Relaxed point defects in WSeS (P63mc)

Each is one defect in a periodic cell, named by the atoms that it adds and removes. Nearby atoms may have rearranged, and its site needn't be the most stable one. Unless it was free, the lattice is the bulk crystal's, which may come from another functional.

One W vacancy (S24Se24W23), relaxed in r2SCAN+rVV10:
71
Lattice="-9.7003 -5.6004 0 9.7003 -5.6004 0 0 0 12.7921" pbc="T T T"
Se 1.627 -10.23 1.545
Se -6.448 -7.456 1.483
Se -3.181 -7.51 1.531
Se -0.039 -7.478 1.541
Se 3.174 -7.496 1.53
Se -4.814 -4.694 1.489
Se 1.595 -4.66 1.482
Se 4.853 -4.694 1.484
Se -1.616 -4.626 1.488
Se -3.272 -1.889 1.489
Se 0.007 -1.805 1.532
Se 8.116 -4.697 1.55
W -4.815 -6.556 3.194
W 4.816 -6.559 3.194
W -1.571 -6.481 3.196
W 1.572 -6.483 3.25
W 8.011 -6.526 3.198
W -6.442 -3.805 3.196
W -3.234 -3.736 3.201
W -0.002 -3.698 3.193
W 3.233 -3.737 3.166
W -8.013 -6.525 3.254
W 6.442 -3.804 3.254
S -3.181 -7.49 4.716
S 3.189 -7.506 4.715
S 6.422 -7.482 4.735
S 0.039 -7.383 4.738
S -8.028 -4.749 4.741
S -4.819 -4.703 4.734
S 4.785 -4.702 4.724
S 7.983 -4.683 4.746
S -1.605 -4.627 4.733
S 1.621 -4.601 4.723
S 3.292 -1.91 4.724
S -0.009 -1.816 4.717
Se 0 -9.338 7.885
Se -4.849 -6.539 7.891
Se -1.615 -6.537 7.887
Se 1.615 -6.537 7.887
Se 4.848 -6.538 7.891
Se -6.468 -3.739 7.887
Se -3.234 -3.737 7.891
Se 0 -3.736 7.891
Se 3.233 -3.737 7.893
Se 6.467 -3.739 7.887
Se -1.618 -0.935 7.888
Se 1.617 -0.936 7.887
W -3.231 -7.472 9.589
W 0 -7.471 9.588
W 3.231 -7.472 9.589
W -8.084 -4.671 9.588
W -4.851 -4.671 9.59
W -1.617 -4.671 9.59
W 1.616 -4.672 9.591
W 4.851 -4.671 9.591
W 8.083 -4.671 9.588
W -3.233 -1.87 9.59
W 0 -1.868 9.589
W 3.233 -1.87 9.591
S 0 -9.338 11.117
S -4.848 -6.538 11.119
S -1.615 -6.538 11.12
S 1.615 -6.539 11.119
S 4.848 -6.539 11.119
S -6.468 -3.738 11.12
S -3.234 -3.737 11.118
S -0.001 -3.734 11.119
S 3.233 -3.737 11.121
S 6.469 -3.738 11.119
S -1.617 -0.935 11.12
S 1.616 -0.934 11.119
